Relaxed point defects in SrNb2O4 (Pmmn)

Each is one defect in a periodic cell, named by the atoms that it adds and removes. Nearby atoms may have rearranged, and its site needn't be the most stable one. Unless it was free, the lattice is the bulk crystal's, which may come from another functional.

One O vacancy (Nb32O63Sr16, charge -1, atomic moments summing to 0.8 μB), loosely relaxed in r2SCAN:
111
Lattice="-5.8791 0 10.178 -5.8791 0 -10.178 0 -12.5471 0" pbc="T T T"
Nb -5.922 -9.389 -8.445
O -4.404 -8.123 -7.587
Nb -5.872 -3.135 -6.822
Sr -7.356 -6.23 -6.09
Sr -7.343 -0.035 -6.102
Nb -4.388 -9.473 -5.971
Nb -7.345 -9.414 -5.93
O -8.806 -10.758 -5.068
O -5.883 -10.776 -5.081
O -8.806 -8.07 -5.06
O -5.888 -8.074 -5.093
O -5.873 -4.477 -5.113
O -5.87 -1.797 -5.111
Nb -7.351 -3.135 -4.262
Nb -4.411 -3.14 -4.267
Sr -4.405 -12.489 -4.08
Sr -4.411 -6.351 -4.112
Nb -8.805 -9.418 -3.35
Nb -5.882 -9.414 -3.375
Nb -2.929 -9.412 -3.372
O -7.355 -4.436 -2.593
O -4.411 -4.446 -2.57
O -7.348 -1.832 -2.593
O -4.411 -1.837 -2.568
O -10.286 -10.723 -2.483
O -7.342 -10.721 -2.528
O -4.406 -10.716 -2.499
O -1.469 -10.719 -2.531
O -10.283 -8.119 -2.486
O -7.345 -8.108 -2.533
O -4.41 -8.104 -2.513
O -1.467 -8.102 -2.538
Nb -8.83 -3.129 -1.731
Nb -5.871 -3.138 -1.735
Nb -2.95 -3.137 -1.735
Sr -7.356 -6.231 -1.007
Sr -1.466 -6.227 -1.01
Sr -7.359 -0.041 -0.999
Sr -1.463 -0.038 -1.004
Nb -10.289 -9.422 -0.797
Nb -7.346 -9.409 -0.824
Nb -4.41 -9.403 -0.841
Nb -1.474 -9.404 -0.831
O -8.79 -10.768 0.045
O -0.032 -10.76 0.035
O -5.88 -10.749 0.015
O -2.938 -10.747 0.012
O -8.814 -8.06 0.006
O -5.888 -8.058 0.009
O -2.935 -8.055 0.007
O -8.832 -4.47 -0.021
O -5.874 -4.475 -0.023
O -2.949 -4.474 -0.023
O -11.745 -1.783 -0.017
O -8.835 -1.783 -0.016
O -5.871 -1.793 -0.025
O -2.95 -1.792 -0.025
Nb -10.29 -3.126 0.823
Nb -7.352 -3.132 0.827
Nb -4.411 -3.133 0.82
Nb -1.47 -3.131 0.826
Sr -4.409 -12.476 1.007
Sr -10.286 -6.351 1.015
Sr -4.411 -6.334 1.006
Sr -10.301 -12.425 1.095
Nb -5.878 -9.401 1.73
Nb -2.94 -9.399 1.727
Nb -8.78 -9.419 1.762
O -1.497 -10.72 2.55
O -10.291 -4.437 2.52
O -7.35 -4.436 2.495
O -4.41 -4.437 2.521
O -1.472 -4.435 2.495
O -10.29 -1.824 2.531
O -7.35 -1.834 2.496
O -4.411 -1.829 2.52
O -1.47 -1.831 2.496
O -7.305 -10.725 2.565
O -4.406 -10.711 2.596
O -7.326 -8.088 2.567
O -4.41 -8.093 2.602
O -1.503 -8.079 2.571
Nb -8.829 -3.136 3.355
Nb -5.871 -3.134 3.355
Nb -2.95 -3.133 3.355
Sr -7.341 -6.231 4.088
Sr -7.358 -0.037 4.076
Nb -7.335 -9.415 4.261
Nb -4.405 -9.409 4.264
O -8.789 -10.777 5.112
O -5.879 -10.76 5.114
O -8.806 -8.073 5.09
O -5.88 -8.064 5.12
O -8.828 -4.478 5.065
O -5.868 -4.475 5.067
O -2.953 -4.475 5.067
O -8.83 -1.799 5.067
O -5.871 -1.794 5.065
O -2.948 -1.793 5.065
Nb -7.349 -3.135 5.915
Nb -4.411 -3.134 5.911
Sr -4.408 -12.483 6.092
Sr -4.405 -6.341 6.11
Nb -5.883 -9.415 6.827
O -7.346 -4.434 7.584
O -4.411 -4.436 7.614
O -7.351 -1.832 7.584
O -4.41 -1.828 7.611
Nb -5.87 -3.129 8.446
O -5.884 -8.046 10.167
O -5.87 -4.469 10.156

One O vacancy (Nb32O63Sr16, charge -3, atomic moments summing to 0.7 μB), loosely relaxed in r2SCAN:
111
Lattice="-5.8791 0 10.178 -5.8791 0 -10.178 0 -12.5471 0" pbc="T T T"
Nb -5.911 -9.392 -8.45
O -4.404 -8.125 -7.576
Nb -5.873 -3.149 -6.824
Sr -7.362 -6.235 -6.09
Sr -7.309 -0.031 -6.115
Nb -4.404 -9.509 -5.967
Nb -7.347 -9.413 -5.926
O -8.813 -10.761 -5.072
O -8.81 -8.063 -5.063
O -5.898 -8.069 -5.088
O -5.878 -4.493 -5.109
O -5.87 -1.808 -5.111
O -5.92 -10.779 -5.04
Nb -7.353 -3.138 -4.263
Nb -4.413 -3.148 -4.269
Sr -4.41 -12.487 -4.114
Sr -4.413 -6.36 -4.124
Nb -8.807 -9.415 -3.352
Nb -5.886 -9.41 -3.366
Nb -2.927 -9.408 -3.363
O -4.411 -4.456 -2.567
O -7.357 -4.44 -2.593
O -7.35 -1.828 -2.592
O -4.41 -1.831 -2.572
O -10.286 -10.723 -2.489
O -7.352 -10.724 -2.53
O -4.407 -10.718 -2.5
O -1.464 -10.722 -2.528
O -10.284 -8.112 -2.492
O -7.349 -8.096 -2.54
O -4.408 -8.094 -2.51
Nb -8.831 -3.131 -1.734
Nb -5.874 -3.136 -1.738
Nb -2.948 -3.135 -1.741
Sr -7.349 -6.228 -1.013
Sr -1.467 -6.226 -1.009
Sr -7.392 -0.038 -0.993
Sr -1.428 -0.037 -0.992
Nb -10.284 -9.413 -0.797
Nb -7.346 -9.404 -0.829
Nb -4.407 -9.403 -0.84
Nb -1.467 -9.403 -0.829
O -8.797 -10.767 0.042
O -5.883 -10.754 0.012
O -2.935 -10.752 0.013
O -0.021 -10.764 0.035
O -8.805 -8.027 -0.015
O -5.883 -8.047 0.006
O -2.931 -8.048 0.008
O -8.834 -4.481 -0.024
O -5.872 -4.481 -0.023
O -2.95 -4.479 -0.024
O -11.74 -1.788 -0.011
O -8.834 -1.79 -0.012
O -5.872 -1.785 -0.024
O -2.943 -1.784 -0.025
Nb -10.29 -3.133 0.823
Nb -7.355 -3.136 0.824
Nb -4.41 -3.13 0.816
Nb -1.467 -3.135 0.824
Sr -4.409 -12.475 0.999
Sr -10.284 -6.357 1.014
Sr -4.408 -6.331 1.008
Sr -10.29 -12.38 1.213
Nb -8.782 -9.394 1.731
Nb -5.88 -9.397 1.726
Nb -2.938 -9.397 1.727
O -7.312 -10.72 2.549
O -1.502 -10.718 2.547
O -10.293 -4.46 2.522
O -7.345 -4.45 2.494
O -4.409 -4.441 2.522
O -1.477 -4.446 2.494
O -10.29 -1.853 2.537
O -7.356 -1.834 2.494
O -4.408 -1.821 2.52
O -1.464 -1.835 2.495
O -4.409 -10.711 2.591
O -7.312 -8.072 2.573
O -4.409 -8.088 2.602
O -1.505 -8.074 2.574
Nb -5.873 -3.133 3.349
Nb -8.83 -3.15 3.35
Nb -2.949 -3.133 3.351
Sr -7.337 -6.234 4.094
Sr -7.387 -0.031 4.065
Nb -7.345 -9.412 4.256
Nb -4.407 -9.408 4.263
O -8.773 -10.777 5.142
O -5.884 -10.762 5.107
O -8.797 -8.068 5.093
O -5.879 -8.059 5.117
O -8.828 -4.493 5.068
O -5.867 -4.482 5.068
O -2.956 -4.48 5.067
O -8.83 -1.807 5.065
O -5.873 -1.786 5.063
O -2.943 -1.788 5.062
Nb -7.35 -3.137 5.914
Nb -4.411 -3.132 5.906
Sr -4.407 -12.483 6.085
Sr -4.405 -6.338 6.112
Nb -5.883 -9.414 6.827
O -7.34 -8.093 7.64
O -7.342 -4.44 7.585
O -4.41 -4.44 7.613
O -7.347 -1.825 7.586
O -4.408 -1.824 7.609
Nb -5.868 -3.129 8.443
O -5.882 -8.027 10.163
O -5.868 -4.48 10.155

One interstitial Sr atom (Nb32O64Sr17, charge +2), loosely relaxed in r2SCAN:
113
Lattice="-5.8791 0 10.178 -5.8791 0 -10.178 0 -12.5471 0" pbc="T T T"
O -5.881 -8.064 -10.154
Sr -5.937 -0.027 -8.556
Nb -5.88 -9.395 -8.456
O -7.327 -10.776 -7.592
O -7.35 -8.125 -7.613
O -4.404 -8.11 -7.581
Nb -5.847 -3.108 -6.826
Sr -7.324 -6.226 -6.122
Nb -7.341 -9.416 -5.909
Nb -4.401 -9.432 -5.93
Sr -7.471 -0.054 -5.802
O -5.885 -10.768 -5.069
O -8.794 -8.062 -5.079
O -5.871 -8.084 -5.083
O -5.835 -4.475 -5.141
O -5.857 -1.793 -5.104
O -8.825 -10.732 -5.033
Nb -7.324 -3.175 -4.272
Nb -4.386 -3.138 -4.275
Sr -4.392 -12.494 -4.099
Sr -4.396 -6.337 -4.086
Nb -8.805 -9.375 -3.351
Nb -5.876 -9.407 -3.366
Nb -2.928 -9.405 -3.366
O -7.352 -10.692 -2.558
O -7.318 -4.457 -2.594
O -4.384 -4.443 -2.577
O -10.264 -1.87 -2.573
O -7.324 -1.865 -2.643
O -4.386 -1.837 -2.575
O -10.282 -10.673 -2.49
O -4.403 -10.724 -2.5
O -10.28 -8.086 -2.476
O -7.326 -8.098 -2.526
O -4.403 -8.12 -2.497
O -1.479 -8.095 -2.527
O -10.265 -4.46 -2.55
Nb -8.798 -3.15 -1.742
Nb -5.841 -3.149 -1.743
Nb -2.929 -3.147 -1.743
Sr -7.235 -0.051 -1.205
Sr -1.536 -0.046 -1.201
Sr -7.337 -6.223 -0.998
Sr -1.449 -6.222 -1
Nb -10.281 -9.407 -0.823
Nb -7.338 -9.407 -0.828
Nb -4.402 -9.427 -0.828
Nb -1.466 -9.405 -0.829
O -8.756 -1.769 -0.075
O -5.894 -10.775 0.02
O -2.909 -10.772 0.016
O -8.785 -10.739 0.015
O -0.02 -10.74 0.013
O -8.8 -8.064 0.022
O -5.876 -8.089 0.03
O -2.926 -8.088 0.029
O -5.846 -4.47 -0.023
O -2.928 -4.468 -0.022
O -11.723 -4.445 -0.013
O -8.809 -4.445 -0.011
O -5.845 -1.788 -0.04
O -2.926 -1.786 -0.038
Nb -10.266 -3.073 0.796
Nb -7.313 -3.123 0.817
Nb -4.386 -3.13 0.814
Nb -1.459 -3.123 0.816
Sr -4.392 -12.496 1.015
Sr -10.274 -6.301 1.013
Sr -4.396 -6.337 1.005
Sr -8.725 -0.024 1.616
Nb -8.804 -9.392 1.724
Nb -5.878 -9.431 1.736
Nb -2.925 -9.432 1.735
O -10.279 -10.771 2.524
O -10.264 -4.374 2.491
O -7.334 -4.406 2.49
O -4.386 -4.434 2.511
O -1.436 -4.408 2.489
O -7.296 -1.759 2.53
O -4.385 -1.837 2.528
O -1.475 -1.762 2.533
O -10.266 -1.722 2.51
O -7.354 -10.772 2.587
O -4.403 -10.722 2.607
O -7.332 -8.123 2.565
O -4.401 -8.127 2.586
Nb -8.804 -3.104 3.352
Nb -5.838 -3.135 3.355
Nb -2.934 -3.137 3.355
Sr -7.339 -6.223 4.057
Nb -7.339 -9.414 4.269
Nb -4.401 -9.401 4.264
Sr -7.191 -0.054 4.373
O -8.817 -4.472 5.038
O -5.85 -4.497 5.049
O -8.793 -10.766 5.108
O -5.855 -10.73 5.148
O -8.809 -8.083 5.093
O -5.885 -8.06 5.101
O -2.924 -4.499 5.05
O -8.796 -1.792 5.075
O -5.813 -1.834 5.1
O -2.959 -1.837 5.102
Nb -7.327 -3.172 5.905
Nb -4.386 -3.179 5.918
Sr -4.394 -6.336 6.089
Sr -4.394 -12.491 6.209
Nb -5.876 -9.374 6.827
O -7.324 -1.861 7.535
O -7.333 -10.69 7.62
O -7.331 -4.454 7.583
Nb -5.852 -3.149 8.436
O -5.893 -1.766 10.104

One interstitial Nb atom (Nb33O64Sr16, charge +1), loosely relaxed in r2SCAN:
113
Lattice="-5.8791 0 10.178 -5.8791 0 -10.178 0 -12.5471 0" pbc="T T T"
Nb -5.827 -9.375 -8.421
Nb -6.696 -5.046 -8.274
O -4.571 -4.484 -7.74
O -7.278 -10.695 -7.6
O -7.267 -8.105 -7.53
Nb -5.893 -3.025 -6.799
Sr -7.376 -0.02 -6.082
Nb -7.29 -9.418 -5.888
Nb -4.342 -9.404 -5.91
Sr -7.364 -6.309 -5.495
O -2.985 -1.773 -5.166
O -5.829 -10.747 -5.057
O -5.862 -4.41 -5.109
O -5.917 -1.744 -5.067
O -8.766 -10.758 -5.042
O -8.808 -8.11 -5.009
O -5.796 -8.088 -5.032
Nb -7.383 -3.108 -4.275
Nb -4.432 -3.097 -4.282
Sr -4.382 -12.452 -4.081
Sr -4.298 -6.313 -4.084
Nb -8.758 -9.423 -3.33
Nb -5.815 -9.407 -3.339
Nb -2.868 -9.393 -3.348
O -7.376 -4.436 -2.632
O -4.428 -4.406 -2.591
O -7.395 -1.82 -2.615
O -4.457 -1.8 -2.6
O -10.241 -10.718 -2.472
O -7.274 -10.708 -2.517
O -4.331 -10.695 -2.472
O -10.229 -8.101 -2.485
O -7.286 -8.091 -2.537
O -4.339 -8.08 -2.486
Nb -8.855 -3.124 -1.769
Nb -5.904 -3.111 -1.763
Nb -2.989 -3.068 -1.785
Sr -1.522 -6.216 -1.119
Sr -1.466 -12.532 -1.033
Sr -7.218 -6.214 -1.027
Sr -7.337 -0.03 -1.026
Nb -10.228 -9.397 -0.819
Nb -7.268 -9.403 -0.823
Nb -4.337 -9.381 -0.81
Nb -1.404 -9.369 -0.803
O -8.847 -4.456 -0.07
O -2.947 -4.366 -0.075
O -8.845 -1.784 -0.066
O -11.697 -1.694 -0.075
O -3.073 -1.688 -0.1
O -11.72 -10.71 0.036
O -8.741 -10.74 0.021
O -5.824 -10.73 0.022
O -2.864 -10.711 0.047
O -8.699 -8.08 0.001
O -5.815 -8.052 0.036
O -11.697 -8.014 0.03
O -2.861 -8.037 0.043
O -0.047 -4.453 -0.029
O -5.88 -4.433 -0.049
O -5.914 -1.77 -0.048
Nb -1.53 -2.905 0.73
Nb -10.304 -3.094 0.77
Nb -7.382 -3.112 0.789
Nb -4.462 -3.084 0.779
Sr -10.027 -6.419 0.927
Sr -10.252 -12.439 0.985
Sr -4.401 -12.447 1.016
Sr -4.286 -6.303 1.126
Nb -8.738 -9.411 1.736
Nb -5.822 -9.399 1.74
Nb -2.858 -9.381 1.766
O -7.412 -4.409 2.461
O -4.578 -4.35 2.466
O -10.3 -1.799 2.456
O -7.416 -1.804 2.457
O -4.421 -1.828 2.497
O -1.529 -1.776 2.501
O -10.224 -10.696 2.601
O -7.28 -10.706 2.562
O -4.343 -10.701 2.61
O -10.201 -8.091 2.602
O -7.29 -8.096 2.561
O -4.364 -8.122 2.628
O -2.432 -5.526 2.682
Nb -2.993 -3.227 3.315
Nb -8.874 -3.121 3.318
Nb -5.934 -3.08 3.317
Sr -7.316 -6.208 4.039
Sr -7.357 -0.025 4.063
Nb -7.293 -9.401 4.269
Nb -4.367 -9.421 4.279
O -8.849 -4.442 5.025
O -5.908 -4.436 5.036
O -5.894 -1.764 5.034
O -2.978 -1.824 5.008
O -5.856 -10.751 5.118
O -8.751 -10.739 5.122
O -8.744 -8.053 5.113
O -5.848 -8.066 5.114
O -3.011 -4.442 5.115
Nb -7.383 -3.091 5.877
Nb -4.449 -3.109 5.885
Sr -4.404 -12.471 6.085
Sr -4.489 -6.319 6.12
Nb -5.83 -9.405 6.831
O -7.382 -4.375 7.549
O -7.377 -1.768 7.527
O -7.28 -8.086 7.64
O -4.472 -4.403 7.593
O -4.431 -1.812 7.576
O -7.291 -10.681 7.668
Nb -5.906 -3.073 8.391

One interstitial Nb atom (Nb33O64Sr16, charge +3), loosely relaxed in r2SCAN:
113
Lattice="-5.8791 0 10.178 -5.8791 0 -10.178 0 -12.5471 0" pbc="T T T"
Nb -5.891 -9.446 -8.478
O -7.321 -8.104 -7.654
Nb -5.853 -3.108 -6.856
Sr -7.339 -0.047 -6.23
Sr -7.333 -6.213 -6.11
Nb -4.416 -9.467 -5.947
Nb -7.349 -9.387 -5.95
O -5.835 -4.462 -5.156
O -5.883 -1.797 -5.152
O -3.001 -10.907 -5.13
O -8.776 -10.707 -5.11
O -5.932 -10.736 -5.101
O -5.86 -8.078 -5.114
Nb -7.334 -3.146 -4.293
Nb -4.402 -3.118 -4.295
Sr -4.367 -6.329 -4.122
Sr -4.721 -12.503 -3.997
Nb -8.808 -9.38 -3.385
Nb -5.9 -9.39 -3.386
Nb -2.954 -9.441 -3.385
O -7.354 -10.701 -2.564
O -1.496 -8.13 -2.567
O -7.338 -4.425 -2.613
O -4.404 -4.43 -2.605
O -7.336 -1.826 -2.634
O -4.398 -1.841 -2.58
O -1.483 -10.762 -2.521
O -10.285 -10.697 -2.524
O -4.431 -10.699 -2.507
O -7.35 -8.092 -2.545
O -4.405 -8.118 -2.535
Nb -8.819 -3.133 -1.76
Nb -5.861 -3.135 -1.757
Nb -2.953 -3.146 -1.75
Sr -7.365 -6.208 -1.022
Sr -1.461 -6.225 -1.041
Sr -7.321 -0.045 -1.03
Nb -10.295 -9.397 -0.863
Nb -7.357 -9.406 -0.856
Nb -4.426 -9.399 -0.849
Nb -1.492 -9.401 -0.85
Sr -1.571 -0.064 -0.841
O -8.817 -10.753 -0.059
O -8.823 -1.781 -0.08
O -5.86 -1.786 -0.053
O -5.894 -10.746 -0.01
O -2.961 -10.733 0.016
O -0.056 -10.723 -0.031
O -8.815 -8.095 0.025
O -5.911 -8.085 0.023
O -2.945 -8.064 -0.007
O -0.009 -8.083 0.008
O -11.728 -4.473 -0.041
O -5.889 -4.45 -0.028
O -2.957 -4.487 -0.044
O -8.817 -4.446 -0.018
O -2.967 -1.828 -0.025
Sr -10.384 -12.497 0.662
Nb -1.469 -3.165 0.801
Nb -10.275 -3.106 0.793
Nb -7.343 -3.081 0.801
Nb -4.415 -3.138 0.808
Sr -10.301 -6.329 1.025
Sr -4.417 -6.32 0.99
Sr -4.481 -12.495 1.055
Nb -8.816 -9.494 1.692
Nb -5.89 -9.457 1.711
Nb -2.94 -9.387 1.71
O -1.465 -1.855 2.445
O -7.348 -10.964 2.527
O -1.487 -10.696 2.519
O -10.251 -4.379 2.497
O -4.443 -4.416 2.514
O -1.439 -4.439 2.472
O -7.336 -4.337 2.494
O -4.368 -1.834 2.511
O -10.209 -1.675 2.519
O -7.401 -1.587 2.504
O -10.208 -10.918 2.597
O -4.386 -10.692 2.576
O -10.263 -8.194 2.557
O -7.371 -8.221 2.566
O -4.449 -8.116 2.572
Nb -8.517 -12.536 3.091
Nb -2.935 -3.153 3.325
Nb -8.82 -3.076 3.348
Nb -5.851 -3.055 3.354
Sr -7.334 -6.24 3.992
Nb -4.406 -9.405 4.24
Nb -7.348 -9.522 4.253
O -5.878 -4.451 5.021
O -2.941 -4.478 5.04
O -8.812 -4.441 5.021
O -2.912 -1.818 5.022
O -8.837 -1.691 5.019
O -5.806 -10.769 5.134
O -8.799 -8.15 5.055
O -5.921 -8.111 5.072
O -2.935 -8.051 5.076
O -5.838 -1.789 5.099
Sr -7.251 -12.514 5.923
Nb -7.338 -3.138 5.895
Nb -4.395 -3.139 5.89
Sr -4.109 -12.498 6.086
Sr -4.432 -6.321 6.056
Nb -5.883 -9.408 6.803
O -7.347 -4.433 7.557
O -4.402 -4.436 7.588
O -7.35 -1.805 7.581
O -4.405 -1.834 7.589
O -4.423 -8.097 7.657
Nb -5.864 -3.145 8.421
O -5.895 -1.826 10.117

One interstitial Nb atom (Nb33O64Sr16, charge -1, atomic moments summing to 1.5 μB), loosely relaxed in r2SCAN:
113
Lattice="-5.8791 0 10.178 -5.8791 0 -10.178 0 -12.5471 0" pbc="T T T"
Nb -5.818 -9.421 -8.434
Nb -6.847 -5.222 -8.21
O -4.541 -4.451 -7.719
O -7.277 -10.737 -7.609
O -7.246 -8.179 -7.557
Nb -5.896 -3.067 -6.818
Sr -7.355 -0.058 -6.081
Nb -7.283 -9.444 -5.901
Nb -4.338 -9.43 -5.917
Sr -7.34 -6.283 -5.482
O -8.762 -10.779 -5.052
O -5.824 -10.77 -5.06
O -5.844 -4.415 -5.075
O -5.898 -1.746 -5.069
O -8.799 -8.135 -5.03
O -5.791 -8.115 -5.04
Nb -7.373 -3.11 -4.277
Nb -4.421 -3.102 -4.277
Sr -4.375 -12.482 -4.086
Sr -4.301 -6.31 -4.094
Nb -2.865 -9.409 -3.353
Nb -8.754 -9.438 -3.344
Nb -5.814 -9.425 -3.346
O -7.368 -4.451 -2.628
O -4.42 -4.422 -2.584
O -7.383 -1.824 -2.609
O -4.448 -1.801 -2.587
O -10.237 -10.734 -2.488
O -7.275 -10.727 -2.525
O -4.331 -10.714 -2.481
O -10.227 -8.114 -2.501
O -7.285 -8.103 -2.541
O -4.339 -8.098 -2.497
Nb -8.85 -3.135 -1.766
Nb -5.893 -3.122 -1.758
Nb -2.974 -3.081 -1.772
Sr -1.471 -6.211 -1.073
Sr -7.253 -6.215 -1.011
Sr -7.332 -0.056 -1.026
Sr -1.462 -0.03 -1.023
Nb -10.226 -9.421 -0.83
Nb -7.275 -9.42 -0.831
Nb -4.339 -9.402 -0.819
Nb -1.403 -9.397 -0.813
O -8.837 -4.468 -0.065
O -2.944 -4.387 -0.072
O -8.833 -1.786 -0.064
O -11.679 -1.69 -0.087
O -3.06 -1.693 -0.093
O -8.74 -10.764 0.01
O -5.828 -10.754 0.008
O -11.714 -10.745 0.018
O -2.866 -10.739 0.033
O -11.686 -8.071 0.019
O -8.716 -8.102 0.001
O -5.823 -8.076 0.025
O -2.864 -8.068 0.035
O -5.875 -4.45 -0.043
O -0.051 -4.437 -0.014
O -5.904 -1.775 -0.045
Nb -10.311 -3.098 0.784
Nb -7.374 -3.121 0.796
Nb -4.439 -3.093 0.794
Nb -1.493 -2.944 0.753
Sr -10.246 -12.478 0.977
Sr -4.396 -12.477 0.998
Sr -10.079 -6.378 0.97
Sr -4.319 -6.305 1.107
Nb -8.739 -9.435 1.725
Nb -5.825 -9.427 1.728
Nb -2.857 -9.414 1.754
O -7.396 -4.425 2.462
O -4.549 -4.351 2.485
O -10.291 -1.791 2.477
O -7.401 -1.805 2.454
O -4.424 -1.808 2.507
O -1.512 -1.78 2.498
O -10.213 -10.732 2.597
O -7.282 -10.731 2.557
O -4.348 -10.731 2.598
O -4.373 -8.162 2.604
O -10.198 -8.136 2.59
O -7.289 -8.115 2.555
O -2.567 -5.86 2.667
Nb -2.972 -3.193 3.319
Nb -8.869 -3.125 3.319
Nb -5.92 -3.087 3.325
Sr -7.317 -6.208 4.035
Sr -7.353 -0.054 4.061
Nb -7.291 -9.419 4.261
Nb -4.362 -9.442 4.264
O -8.84 -4.461 5.032
O -5.899 -4.456 5.038
O -8.85 -1.775 5.026
O -5.892 -1.766 5.045
O -2.975 -1.798 5.026
O -8.746 -10.76 5.118
O -5.852 -10.768 5.11
O -8.742 -8.069 5.105
O -5.843 -8.08 5.101
O -3.002 -4.446 5.105
Nb -7.374 -3.107 5.883
Nb -4.439 -3.117 5.886
Sr -4.4 -12.496 6.078
Sr -4.461 -6.321 6.085
Nb -5.829 -9.42 6.822
O -7.368 -1.779 7.527
O -7.28 -8.101 7.643
O -7.373 -4.397 7.557
O -4.454 -4.43 7.592
O -4.418 -1.816 7.581
O -7.289 -10.706 7.659
Nb -5.894 -3.088 8.406

One interstitial Nb atom (Nb33O64Sr16, charge -3), loosely relaxed in r2SCAN:
113
Lattice="-5.8791 0 10.178 -5.8791 0 -10.178 0 -12.5471 0" pbc="T T T"
Nb -5.927 -9.325 -8.482
O -4.451 -4.476 -7.674
O -4.523 -10.573 -7.632
O -7.342 -8.026 -7.634
O -4.433 -1.883 -7.645
O -4.531 -7.978 -7.506
Nb -5.896 -3.163 -6.839
Sr -7.37 -6.224 -6.105
Sr -7.36 -0.032 -6.139
Nb -7.361 -9.384 -5.934
Nb -4.436 -9.371 -5.939
O -5.914 -10.757 -5.096
O -2.99 -10.735 -5.053
O -2.954 -8.066 -5.096
O -8.797 -8.041 -5.052
O -5.917 -8.047 -5.059
O -5.904 -4.504 -5.118
O -2.987 -4.532 -5.097
O -3.012 -1.883 -5.093
O -5.896 -1.808 -5.132
Nb -4.45 -3.172 -4.267
Nb -7.373 -3.147 -4.283
Sr -4.471 -12.486 -4.102
Sr -4.431 -6.349 -4.119
Nb -8.815 -9.417 -3.383
Nb -5.892 -9.407 -3.383
Nb -2.932 -9.4 -3.392
O -7.348 -10.714 -2.55
O -7.354 -8.101 -2.575
O -4.439 -4.466 -2.562
O -7.373 -4.436 -2.615
O -7.368 -1.845 -2.625
O -4.435 -1.839 -2.582
O -10.284 -10.733 -2.526
O -4.413 -10.711 -2.517
O -10.285 -8.106 -2.526
O -4.416 -8.089 -2.535
Nb -8.848 -3.134 -1.745
Nb -5.893 -3.143 -1.741
Nb -2.971 -3.142 -1.748
Sr -7.364 -6.212 -1.058
Sr -7.346 -0.068 -1.096
Sr -1.462 -6.218 -1.032
Sr -1.448 -0.029 -0.997
Nb -10.287 -9.397 -0.86
Nb -7.342 -9.373 -0.858
Nb -4.398 -9.373 -0.869
Nb -1.462 -9.378 -0.872
O -8.801 -7.985 -0.113
O -5.899 -7.971 -0.106
O -2.909 -7.999 -0.057
O -5.874 -10.756 0.001
O -2.915 -10.687 -0.001
O -0.009 -10.709 0.004
O -8.845 -4.477 -0.04
O -5.896 -4.479 -0.037
O -2.961 -4.487 -0.045
O -8.842 -1.802 -0.029
O -5.886 -1.808 -0.03
O -2.952 -1.802 -0.04
O -8.753 -10.75 0.071
Nb -7.373 -3.15 0.839
Nb -4.427 -3.15 0.808
Nb -10.305 -3.141 0.81
Nb -1.484 -3.146 0.806
Sr -4.423 -6.314 0.948
Sr -10.278 -6.333 0.972
Sr -10.282 -12.468 1.144
Sr -4.306 -12.479 1.121
Nb -2.902 -9.289 1.691
Nb -8.891 -9.229 1.706
Nb -5.833 -9.217 1.7
Nb -7.283 -11.329 1.801
O -1.494 -10.667 2.527
O -4.32 -10.504 2.508
O -7.371 -7.992 2.523
O -7.377 -4.502 2.485
O -4.428 -4.475 2.505
O -1.486 -4.464 2.466
O -4.391 -1.92 2.513
O -1.489 -1.843 2.478
O -7.421 -1.962 2.561
O -6.009 -12.383 2.695
O -4.301 -7.926 2.664
Nb -5.898 -3.18 3.349
Nb -2.962 -3.176 3.336
Nb -8.862 -3.207 3.359
Nb -7.365 -9.461 4.139
Sr -7.353 -6.265 4.12
Nb -4.404 -9.347 4.229
Sr -7.417 -0.1 4.483
O -2.965 -1.807 5.038
O -2.939 -10.753 5.066
O -5.874 -10.713 5.088
O -5.877 -8.046 5.097
O -5.876 -4.52 5.073
O -2.962 -4.502 5.063
O -5.878 -1.877 5.082
Nb -7.374 -3.188 5.914
Nb -4.422 -3.163 5.902
Sr -4.431 -12.483 5.994
Sr -4.409 -6.345 6.078
Nb -5.892 -9.403 6.782
O -7.35 -10.723 7.623
O -7.345 -8.079 7.602
O -7.366 -4.455 7.584
O -4.423 -4.455 7.612
O -7.374 -1.829 7.563
O -4.428 -1.826 7.583
Nb -5.886 -3.134 8.429
O -5.887 -8.015 10.128
O -5.878 -4.482 10.136
O -5.885 -1.795 10.147
